Relaxed structures from a DFT study of these cases:
- Sb in place of one Al atom in the top plane of the Al-terminated γ-TiAl(110) surface; indices of the four-atom cell
- Sb in place of one Al atom 2.7 Å below the Al-terminated γ-TiAl(110) surface; indices of the four-atom cell
- Sb in place of one Al atom 5.5 Å below the Al-terminated γ-TiAl(110) surface; indices of the four-atom cell

They can include metastable forms, forms that only their symmetry keeps from distorting, and reference structures, such as a clean host or a free molecule. Many lattices were held, and may come from another functional. Learned potentials proposed many of the starting structures, and made any amorphous part.

A slab (29 Al, 1 Sb and 24 Ti atoms), relaxed in rev-vdW-DF2 with the first 18 atoms held:
54
Lattice="8.5959 0 0 -2.7507 7.9604 0 0 0 24.7" pbc="T T F"
Al 4.298 0 5.5
Al -0.459 1.327 5.5
Al 3.381 2.654 5.5
Al -1.375 3.98 5.5
Al 2.464 5.307 5.5
Al -2.292 6.634 5.5
Ti 1.92 0.663 6.904
Ti 5.759 1.99 6.904
Ti 1.003 3.317 6.904
Ti 4.842 4.644 6.904
Ti 0.086 5.97 6.904
Ti 3.925 7.297 6.904
Al 4.298 0 8.307
Al -0.459 1.327 8.307
Al 3.381 2.654 8.307
Al -1.375 3.98 8.307
Al 2.464 5.307 8.307
Al -2.292 6.634 8.307
Ti 1.92 0.663 9.725
Ti 5.76 1.99 9.725
Ti 1.003 3.317 9.728
Ti 4.843 4.643 9.729
Ti 0.086 5.97 9.729
Ti 3.925 7.297 9.728
Al 4.3 0.001 11.116
Al -0.458 1.327 11.117
Al 3.38 2.652 11.116
Al -1.374 3.983 11.119
Al 2.464 5.307 11.111
Al 6.302 6.63 11.119
Ti 1.919 0.661 12.493
Ti 5.76 1.992 12.493
Ti 1.007 3.321 12.521
Ti 4.826 4.639 12.515
Ti 0.102 5.974 12.515
Ti 3.921 7.293 12.521
Al 4.299 0.002 13.914
Al -0.459 1.327 13.917
Al 3.38 2.651 13.914
Al 7.216 3.982 13.918
Al 2.464 5.307 13.915
Al -2.288 6.631 13.918
Ti 1.913 0.664 15.329
Ti 5.766 1.988 15.329
Ti 4.872 4.657 15.334
Ti 0.056 5.956 15.334
Ti 0.956 3.298 15.355
Ti 3.972 7.314 15.355
Al 4.279 0.052 16.622
Al 3.4 2.6 16.621
Al 7.18 3.973 16.648
Al -2.252 6.64 16.648
Al -0.459 1.326 16.664
Sb 2.464 5.306 16.847

A slab (29 Al, 1 Sb and 24 Ti atoms), relaxed in rev-vdW-DF2 with the first 18 atoms held:
54
Lattice="8.5959 0 0 -2.7507 7.9604 0 0 0 24.7" pbc="T T F"
Al 4.298 0 5.5
Al -0.459 1.327 5.5
Al 3.381 2.654 5.5
Al -1.375 3.98 5.5
Al 2.464 5.307 5.5
Al -2.292 6.634 5.5
Ti 1.92 0.663 6.904
Ti 5.759 1.99 6.904
Ti 1.003 3.317 6.904
Ti 4.842 4.644 6.904
Ti 0.086 5.97 6.904
Ti 3.925 7.297 6.904
Al 4.298 0 8.307
Al -0.459 1.327 8.307
Al 3.381 2.654 8.307
Al -1.375 3.98 8.307
Al 2.464 5.307 8.307
Al -2.292 6.634 8.307
Ti 1.911 0.658 9.733
Ti 5.768 1.99 9.732
Ti 0.994 3.317 9.732
Ti 4.85 4.649 9.733
Ti 0.085 5.97 9.732
Ti 3.926 7.298 9.732
Al 3.38 2.655 11.039
Al 4.298 0 11.127
Al -0.455 1.327 11.118
Al 7.217 3.981 11.119
Al 2.463 5.31 11.127
Al -2.293 6.634 11.116
Ti 1.899 0.645 12.506
Ti 5.789 1.989 12.503
Ti 0.971 3.322 12.503
Ti 4.861 4.666 12.506
Ti 0.063 5.964 12.511
Ti 3.946 7.307 12.511
Al -0.457 1.33 13.942
Al 7.215 3.982 13.941
Al 2.438 5.377 13.932
Al 6.302 6.637 13.942
Al 1.57 7.896 13.933
Sb 3.379 2.656 13.955
Ti 1.897 0.638 15.389
Ti 5.798 1.987 15.387
Ti 0.96 3.326 15.387
Ti 4.861 4.675 15.389
Ti 0.072 5.969 15.365
Ti 3.935 7.304 15.364
Al 8.137 1.323 16.692
Al 7.216 3.989 16.692
Al 2.458 5.319 16.662
Al 6.301 6.637 16.691
Al 1.549 7.955 16.663
Al 3.379 2.657 16.782

A slab (29 Al, 1 Sb and 24 Ti atoms), relaxed in rev-vdW-DF2 with the first 18 atoms held:
54
Lattice="8.5959 0 0 -2.7507 7.9604 0 0 0 24.7" pbc="T T F"
Al 4.298 0 5.5
Al -0.459 1.327 5.5
Al 3.381 2.654 5.5
Al -1.375 3.98 5.5
Al 2.464 5.307 5.5
Al -2.292 6.634 5.5
Ti 1.92 0.663 6.904
Ti 5.759 1.99 6.904
Ti 1.003 3.317 6.904
Ti 4.842 4.644 6.904
Ti 0.086 5.97 6.904
Ti 3.925 7.297 6.904
Al 4.298 0 8.307
Al -0.459 1.327 8.307
Al 3.381 2.654 8.307
Al -1.375 3.98 8.307
Al 2.464 5.307 8.307
Al -2.292 6.634 8.307
Ti 1.896 0.639 9.73
Ti 5.799 1.988 9.731
Ti 0.962 3.32 9.731
Ti 4.866 4.669 9.73
Ti 0.067 5.963 9.736
Ti 3.944 7.305 9.736
Al -0.455 1.327 11.138
Al 7.216 3.983 11.139
Al 2.44 5.374 11.135
Al -2.293 6.636 11.136
Al 1.571 7.897 11.135
Sb 3.38 2.655 11.156
Ti 0.065 5.966 12.532
Ti 3.944 7.307 12.532
Ti 1.895 0.642 12.553
Ti 5.797 1.991 12.556
Ti 0.963 3.322 12.556
Ti 4.864 4.67 12.554
Al 4.297 0.004 13.948
Al 2.462 5.311 13.949
Al -0.458 1.328 13.966
Al 7.216 3.985 13.967
Al -2.294 6.637 13.964
Al 3.379 2.658 14.054
Ti 1.911 0.664 15.384
Ti 5.762 1.994 15.387
Ti 0.995 3.322 15.387
Ti 4.847 4.653 15.385
Ti 0.088 5.976 15.377
Ti 3.919 7.301 15.377
Al 4.294 0.006 16.69
Al 8.132 1.327 16.701
Al 3.378 2.659 16.731
Al -1.375 3.99 16.703
Al 2.463 5.311 16.69
Al 6.301 6.638 16.7
